Relaxed point defects in Cu2GeSeTe2 (Cc)

Each is one defect in a periodic cell, named by the atoms that it adds and removes. Nearby atoms may have rearranged, and its site needn't be the most stable one. Unless it was free, the lattice is the bulk crystal's, which may come from another functional.

One Se vacancy (Cu16Ge8Se7Te16), relaxed in r2SCAN:
47
Lattice="-5.9648 -6.2043 6.7754 5.9648 -6.2043 -6.7754 2.3758 24.817 13.5417" pbc="T T T"
Te 4.83 -3.082 -3.332
Cu 3.48 -5.13 -2.585
Se 3.597 -1.01 -0.008
Cu 2.339 -2.907 0.785
Ge 2.379 0.996 0.868
Se -1.191 -5.137 3.375
Te -1.316 -1.053 3.409
Se 2.456 1.028 3.434
Te 2.295 5.176 3.497
Cu -2.414 -3.233 4.143
Cu 4.818 9.227 4.134
Ge -2.393 -7.109 4.202
Ge 1.175 -0.986 4.229
Cu 1.286 2.947 4.229
Cu 1.068 7.301 4.226
Te -2.376 -3.094 6.683
Te 4.734 9.392 6.677
Te -2.527 1.124 6.764
Te 1.232 3.158 6.762
Te 1.062 7.316 6.782
Se 1.232 11.408 6.793
Te 4.794 13.492 6.791
Cu 3.646 15.654 7.55
Ge -0.023 1.025 7.606
Cu -0.074 5.181 7.579
Cu 0.007 9.501 7.595
Cu 3.525 11.456 7.6
Cu 7.11 17.504 7.612
Cu -3.088 -1.04 7.852
Te -3.576 3.089 10.102
Te -0.006 5.168 10.131
Te 0.03 9.285 10.129
Te 3.546 15.569 10.085
Se 3.585 19.634 10.103
Te 3.465 11.335 10.15
Se 0.041 13.474 10.182
Cu 2.349 13.493 10.928
Cu -1.223 7.222 11.019
Cu 2.432 9.156 11.001
Ge -1.163 11.436 11.036
Ge 2.409 17.688 11.311
Te 2.291 13.412 13.502
Te 2.32 21.588 13.544
Se -1.142 11.399 13.581
Ge 1.392 19.14 14.278
Ge -2.414 13.442 14.384
Cu 0.949 15.205 14.564
